Relaxed structures from a DFT study of one Ni atom on free-standing monolayer 1H-MoSe2 with a vacancy of one Mo and three of its Se neighbours (cut from the upper face)

They can include metastable forms and reference structures, such as a clean host or a free molecule. Learned potentials proposed many of the starting structures, and made any amorphous part.

A slab (Mo26NiSe51), relaxed in r2SCAN+rVV10:
78
Lattice="14.8664 8.5831 0 -14.8664 8.5831 0 0 0 17" pbc="T T F"
Se 13.181 7.672 6.743
Se 9.879 7.645 6.802
Se -3.29 13.314 6.795
Se 0.011 13.324 6.78
Se 3.291 13.349 6.836
Se -3.243 1.93 6.868
Se 3.27 1.929 6.896
Se -1.596 4.674 6.929
Se 1.623 4.667 6.94
Se 4.954 4.75 6.908
Se -8.26 4.772 6.897
Se -4.936 4.758 6.905
Se -6.59 7.621 6.907
Se -3.272 7.592 6.921
Se 0.013 7.564 6.944
Se 3.292 7.592 6.919
Se 6.595 7.621 6.891
Se -9.917 7.67 6.878
Se -8.252 10.476 6.908
Se -4.933 10.463 6.889
Se -1.62 10.458 6.898
Se 1.652 10.463 6.909
Se 4.95 10.474 6.893
Se 8.267 10.491 6.884
Se -6.608 13.335 6.871
Se -13.482 7.899 7.3
Ni 14.351 8.869 8.254
Mo 11.561 8.53 8.414
Mo -1.64 14.328 8.36
Mo 1.626 14.313 8.413
Mo -9.947 5.747 8.526
Mo 6.621 5.714 8.546
Mo -11.508 8.617 8.542
Mo 8.273 8.573 8.528
Mo -6.581 11.435 8.542
Mo 6.605 11.433 8.542
Mo 9.929 11.42 8.542
Mo -3.277 11.452 8.525
Mo 0.007 11.474 8.535
Mo 3.302 11.455 8.543
Mo -4.915 14.32 8.476
Mo -1.605 2.789 8.604
Mo 1.665 2.777 8.625
Mo 0.009 5.637 8.602
Mo -6.596 5.713 8.558
Mo -3.274 5.676 8.575
Mo 3.299 5.679 8.574
Mo -8.247 8.567 8.569
Mo -4.932 8.568 8.564
Mo -1.633 8.561 8.578
Mo 1.656 8.56 8.58
Mo 4.953 8.569 8.56
Mo -9.9 11.431 8.569
Se 0.014 1.558 10.049
Se 9.995 7.611 10.148
Se -3.222 13.439 10.114
Se -0.021 13.541 10.121
Se -4.946 4.73 10.213
Se 4.983 4.754 10.219
Se -9.928 7.609 10.222
Se -6.589 7.616 10.221
Se -3.286 7.602 10.227
Se 0.011 7.589 10.238
Se 3.312 7.604 10.229
Se 6.632 7.622 10.203
Se 11.592 10.371 10.177
Se -8.227 10.488 10.214
Se -4.917 10.504 10.2
Se -1.632 10.516 10.201
Se 1.648 10.515 10.205
Se 4.948 10.496 10.205
Se 8.268 10.474 10.195
Se -6.548 13.365 10.17
Se 3.227 13.422 10.154
Se 6.578 13.353 10.185
Se -1.652 4.673 10.257
Se 1.677 4.671 10.252
Se -11.541 10.422 10.255

A slab (Mo26NiSe51, net moment 2 μB), relaxed in r2SCAN+rVV10:
78
Lattice="14.8664 8.5831 0 -14.8664 8.5831 0 0 0 17" pbc="T T F"
Se -3.389 13.285 6.733
Se -0.001 13.325 6.74
Se 3.387 13.285 6.733
Se -9.901 7.661 6.847
Se 9.899 7.661 6.847
Se -3.254 1.931 6.891
Se 3.251 1.931 6.891
Se -8.222 4.755 6.887
Se -4.929 4.763 6.928
Se 4.927 4.763 6.928
Se 8.22 4.755 6.887
Se -6.594 7.622 6.915
Se -3.276 7.614 6.945
Se 3.274 7.614 6.945
Se 6.592 7.622 6.915
Se -8.279 10.484 6.909
Se -4.964 10.453 6.899
Se -1.62 10.477 6.918
Se 1.618 10.477 6.918
Se 4.962 10.453 6.899
Se 8.277 10.484 6.909
Se -1.613 4.704 6.954
Se 1.611 4.704 6.954
Se -0.001 7.587 6.978
Se -13.32 7.75 7.017
Se 13.319 7.751 7.019
Mo -1.765 14.279 8.313
Mo 1.763 14.279 8.313
Mo -11.541 8.57 8.488
Mo 11.538 8.571 8.488
Mo -6.611 11.432 8.55
Mo 6.608 11.432 8.55
Mo -3.301 11.459 8.52
Mo -0.001 11.547 8.529
Mo 3.299 11.459 8.52
Mo -4.94 14.308 8.488
Mo 4.938 14.308 8.488
Mo -1.663 2.792 8.608
Mo 1.66 2.792 8.608
Mo -6.597 5.716 8.569
Mo -3.284 5.702 8.597
Mo -0.001 5.655 8.629
Mo 3.282 5.702 8.597
Mo 6.595 5.715 8.569
Mo -8.269 8.567 8.561
Mo -4.949 8.57 8.582
Mo -1.643 8.591 8.609
Mo 1.641 8.59 8.609
Mo 4.947 8.57 8.582
Mo 8.267 8.567 8.561
Mo -9.93 11.429 8.573
Mo 9.928 11.429 8.574
Ni 0 16.164 8.743
Se -0.001 1.28 9.578
Se -3.258 13.417 10.123
Se 3.256 13.417 10.123
Se -0.001 13.945 10.089
Se -4.956 4.749 10.235
Se 4.954 4.749 10.235
Se -9.968 7.587 10.186
Se -6.62 7.622 10.229
Se 6.617 7.622 10.229
Se 9.966 7.588 10.187
Se -11.581 10.38 10.234
Se 11.579 10.381 10.235
Se -8.26 10.481 10.217
Se -4.937 10.508 10.206
Se 4.935 10.508 10.206
Se 8.258 10.481 10.217
Se -1.631 10.581 10.205
Se 1.629 10.581 10.205
Se -6.576 13.356 10.184
Se 6.574 13.356 10.184
Se -1.665 4.663 10.265
Se 1.663 4.663 10.265
Se -3.299 7.625 10.255
Se -0.001 7.611 10.267
Se 3.297 7.625 10.255

A slab (Mo26NiSe51), relaxed in r2SCAN+rVV10:
78
Lattice="14.8664 8.5831 0 -14.8664 8.5831 0 0 0 17" pbc="T T F"
Se -13.174 7.686 6.742
Se -9.872 7.659 6.803
Se -0.006 13.339 6.782
Se 3.295 13.329 6.797
Se -3.286 13.363 6.837
Se -3.266 1.943 6.899
Se 3.248 1.944 6.869
Se -1.619 4.681 6.943
Se 1.601 4.688 6.931
Se -8.253 4.765 6.873
Se -4.949 4.764 6.91
Se 4.94 4.772 6.907
Se 8.265 4.786 6.899
Se -6.59 7.635 6.893
Se -3.287 7.606 6.921
Se -0.008 7.578 6.946
Se 3.277 7.606 6.923
Se 6.594 7.635 6.909
Se 9.921 7.684 6.88
Se -8.262 10.505 6.885
Se -4.945 10.488 6.896
Se -1.647 10.477 6.911
Se 1.625 10.472 6.9
Se 4.938 10.478 6.892
Se 8.256 10.49 6.911
Se 13.486 7.914 7.301
Ni 0.521 0.299 8.252
Mo -11.556 8.543 8.414
Mo -1.622 14.328 8.414
Mo 1.647 14.345 8.361
Mo -6.616 5.728 8.549
Mo -9.946 5.751 8.477
Mo 9.952 5.761 8.528
Mo -8.267 8.587 8.53
Mo 11.513 8.632 8.545
Mo -9.924 11.434 8.544
Mo -6.6 11.447 8.545
Mo 6.585 11.449 8.544
Mo -3.297 11.469 8.545
Mo -0.002 11.489 8.537
Mo 3.282 11.467 8.527
Mo -1.661 2.79 8.627
Mo 1.61 2.802 8.604
Mo -3.294 5.694 8.577
Mo -0.005 5.651 8.604
Mo 3.279 5.689 8.577
Mo 6.601 5.727 8.56
Mo -4.948 8.583 8.563
Mo -1.651 8.575 8.582
Mo 1.638 8.576 8.58
Mo 4.936 8.582 8.566
Mo 8.252 8.581 8.572
Mo 9.905 11.445 8.571
Se -0.009 1.57 10.048
Se -9.99 7.625 10.149
Se 3.228 13.454 10.116
Se 0.027 13.557 10.121
Se 4.951 4.744 10.215
Se -4.979 4.769 10.221
Se -6.627 7.637 10.205
Se -3.307 7.618 10.231
Se -0.006 7.603 10.24
Se 3.291 7.616 10.229
Se 6.593 7.63 10.224
Se 9.932 7.623 10.224
Se -11.587 10.384 10.178
Se -8.263 10.489 10.197
Se -4.943 10.51 10.207
Se -1.642 10.53 10.207
Se 1.636 10.531 10.202
Se 4.921 10.518 10.202
Se 8.231 10.502 10.216
Se -6.574 13.367 10.187
Se -3.222 13.437 10.156
Se 6.553 13.379 10.172
Se -1.673 4.685 10.254
Se 1.656 4.685 10.258
Se 11.546 10.436 10.258

A slab (Mo26NiSe51, net moment 2 μB), relaxed in r2SCAN+rVV10:
78
Lattice="14.8664 8.5831 0 -14.8664 8.5831 0 0 0 17" pbc="T T F"
Se 13.164 7.632 6.741
Se 9.873 7.653 6.808
Se -3.347 13.283 6.771
Se -0.009 13.332 6.762
Se 3.304 13.358 6.821
Se -3.226 1.936 6.861
Se 3.285 1.957 6.894
Se -1.597 4.717 6.925
Se 1.636 4.709 6.949
Se -8.256 4.783 6.9
Se -4.934 4.767 6.915
Se 4.953 4.777 6.922
Se 8.239 4.76 6.877
Se -6.596 7.629 6.917
Se -3.278 7.61 6.934
Se 3.293 7.624 6.935
Se 6.593 7.64 6.904
Se -9.916 7.683 6.874
Se -8.257 10.491 6.915
Se -4.951 10.46 6.899
Se -1.627 10.467 6.907
Se 1.645 10.484 6.919
Se 4.95 10.493 6.906
Se 8.269 10.506 6.891
Se 0.014 7.589 6.96
Se -13.434 7.876 7.164
Mo -1.704 14.323 8.327
Mo 11.587 8.528 8.399
Mo 1.642 14.353 8.379
Mo -9.947 5.762 8.525
Mo -11.527 8.631 8.521
Mo 8.275 8.588 8.535
Mo -3.29 11.45 8.527
Mo 9.938 11.42 8.545
Mo -0.004 11.504 8.536
Mo 3.293 11.481 8.547
Mo -4.929 14.317 8.476
Ni -0.436 16.671 8.543
Mo -1.628 2.819 8.587
Mo 1.7 2.811 8.616
Mo 4.967 2.868 8.578
Mo -6.599 5.722 8.567
Mo -3.273 5.692 8.579
Mo 0.011 5.658 8.613
Mo 3.303 5.714 8.589
Mo 6.618 5.733 8.56
Mo -8.258 8.581 8.573
Mo -4.943 8.573 8.578
Mo -1.638 8.579 8.592
Mo 1.655 8.588 8.598
Mo 4.955 8.592 8.577
Mo -6.591 11.445 8.552
Mo 6.608 11.45 8.551
Se 0.011 1.409 9.76
Se 10.012 7.616 10.14
Se -3.239 13.443 10.112
Se 3.216 13.461 10.145
Se -0.029 13.622 10.095
Se -4.944 4.733 10.216
Se -8.292 4.786 10.192
Se 4.981 4.776 10.232
Se -9.954 7.624 10.214
Se -6.604 7.623 10.232
Se -3.291 7.612 10.241
Se 3.313 7.635 10.248
Se 6.639 7.644 10.216
Se 11.614 10.354 10.18
Se -8.234 10.499 10.224
Se -4.927 10.51 10.211
Se -1.636 10.54 10.21
Se 4.944 10.525 10.214
Se 8.276 10.488 10.202
Se 1.637 10.555 10.214
Se -6.555 13.376 10.18
Se -1.653 4.671 10.255
Se 1.681 4.688 10.259
Se 0.008 7.609 10.252
Se -11.54 10.43 10.255

A slab (Mo26NiSe51, net moment 2 μB), relaxed in r2SCAN+rVV10:
78
Lattice="14.8664 8.5831 0 -14.8664 8.5831 0 0 0 17" pbc="T T F"
Se -3.36 1.94 6.731
Se 0.021 1.968 6.731
Se -1.693 16.164 6.731
Se -1.674 4.843 6.786
Se 1.697 4.8 6.825
Se 9.836 7.612 6.786
Se -11.514 10.516 6.821
Se -3.308 13.297 6.825
Se 0.002 13.297 6.821
Se -4.966 4.772 6.915
Se 4.974 4.759 6.929
Se -9.878 7.642 6.89
Se -3.306 7.646 6.931
Se 3.317 7.634 6.942
Se 6.592 7.623 6.931
Se 0.014 7.652 6.917
Se -4.953 10.477 6.942
Se -1.634 10.479 6.928
Se 8.252 10.498 6.915
Se -6.619 13.328 6.917
Se 3.309 13.318 6.89
Se -8.259 4.769 6.954
Se -6.589 7.625 6.951
Se -8.246 10.481 6.952
Se 1.667 10.484 6.952
Se 4.969 10.477 6.951
Se -13.522 7.807 7.514
Ni -0.582 0.337 8.18
Mo -1.62 2.872 8.314
Mo 11.57 8.55 8.314
Mo 1.637 2.867 8.39
Mo -1.664 14.316 8.389
Mo -4.907 2.834 8.526
Mo -3.285 5.705 8.548
Mo 0.006 5.681 8.503
Mo -11.496 8.641 8.484
Mo 8.284 8.576 8.548
Mo 1.636 14.219 8.484
Mo -4.917 14.321 8.503
Mo 4.938 2.853 8.578
Mo -9.952 5.746 8.575
Mo -6.59 5.717 8.601
Mo 3.301 5.702 8.569
Mo 6.617 5.719 8.587
Mo -8.248 8.566 8.607
Mo -4.942 8.58 8.61
Mo -1.644 8.577 8.586
Mo 1.661 8.573 8.598
Mo 4.965 8.574 8.61
Mo -6.594 11.442 8.598
Mo 3.324 11.444 8.607
Mo 6.62 11.432 8.601
Mo -3.287 11.457 8.569
Mo -0.002 11.464 8.578
Se -3.058 1.766 10.064
Se -1.596 4.627 10.119
Se 10.062 7.652 10.119
Se 3.145 1.867 10.177
Se -4.905 4.715 10.22
Se 1.599 4.663 10.159
Se -8.277 4.779 10.235
Se 4.951 4.754 10.237
Se -9.973 7.65 10.232
Se -3.278 7.59 10.243
Se 0.003 7.566 10.214
Se 6.655 7.627 10.243
Se -8.272 10.491 10.247
Se -1.641 10.502 10.237
Se 1.645 10.502 10.247
Se 8.331 10.474 10.22
Se -6.551 13.381 10.215
Se 3.256 13.396 10.232
Se -3.238 13.451 10.159
Se -0.044 13.509 10.177
Se -6.594 7.62 10.269
Se 3.301 7.594 10.254
Se -4.926 10.511 10.254
Se 4.971 10.484 10.269

A slab (Mo26NiSe51, net moment 2 μB), relaxed in r2SCAN+rVV10:
78
Lattice="14.8664 8.5831 0 -14.8664 8.5831 0 0 0 17" pbc="T T F"
Se -13.16 7.643 6.741
Se -9.87 7.665 6.808
Se 0.012 13.344 6.762
Se 3.35 13.295 6.771
Se -3.301 13.37 6.822
Se 3.229 1.947 6.861
Se -3.282 1.969 6.895
Se -1.634 4.721 6.948
Se 1.6 4.729 6.925
Se -8.236 4.771 6.877
Se -4.95 4.788 6.922
Se 4.937 4.778 6.915
Se 8.259 4.795 6.9
Se -3.29 7.636 6.935
Se 3.282 7.621 6.933
Se 6.599 7.64 6.917
Se -6.589 7.652 6.904
Se 9.918 7.695 6.874
Se -8.266 10.517 6.891
Se -4.947 10.504 6.906
Se -1.642 10.495 6.919
Se 1.63 10.478 6.906
Se 4.954 10.472 6.899
Se 8.26 10.503 6.916
Se -0.011 7.6 6.96
Se 13.436 7.887 7.163
Mo 1.707 14.333 8.327
Mo -11.583 8.538 8.399
Mo -1.638 14.364 8.379
Mo 4.931 2.848 8.544
Mo -9.935 5.745 8.476
Mo 9.95 5.773 8.525
Mo -8.272 8.6 8.535
Mo 11.53 8.642 8.521
Mo -3.29 11.493 8.546
Mo 0.007 11.515 8.535
Mo 3.293 11.461 8.526
Ni 0.44 16.682 8.543
Mo -1.697 2.824 8.616
Mo 1.631 2.83 8.586
Mo -4.964 2.879 8.578
Mo -6.615 5.745 8.56
Mo -3.3 5.726 8.589
Mo -0.008 5.67 8.612
Mo 3.276 5.704 8.579
Mo 6.601 5.733 8.567
Mo -4.952 8.604 8.576
Mo -1.652 8.6 8.597
Mo 1.641 8.59 8.591
Mo 4.946 8.585 8.578
Mo 8.261 8.592 8.573
Mo -6.605 11.462 8.551
Mo 6.594 11.457 8.552
Se -0.009 1.42 9.757
Se -10.008 7.627 10.14
Se -3.212 13.472 10.145
Se 3.243 13.453 10.112
Se 0.032 13.633 10.095
Se 4.946 4.744 10.215
Se -8.309 4.805 10.181
Se -4.977 4.787 10.232
Se 8.295 4.798 10.192
Se -3.31 7.647 10.248
Se 3.294 7.624 10.24
Se 6.607 7.635 10.232
Se 9.956 7.635 10.214
Se -6.636 7.656 10.216
Se -11.611 10.365 10.179
Se -8.273 10.5 10.202
Se -4.941 10.537 10.213
Se 4.93 10.521 10.211
Se 8.237 10.51 10.225
Se -1.633 10.566 10.213
Se 1.639 10.552 10.209
Se -1.678 4.701 10.259
Se 1.656 4.683 10.254
Se -0.005 7.621 10.251
Se 11.543 10.442 10.255
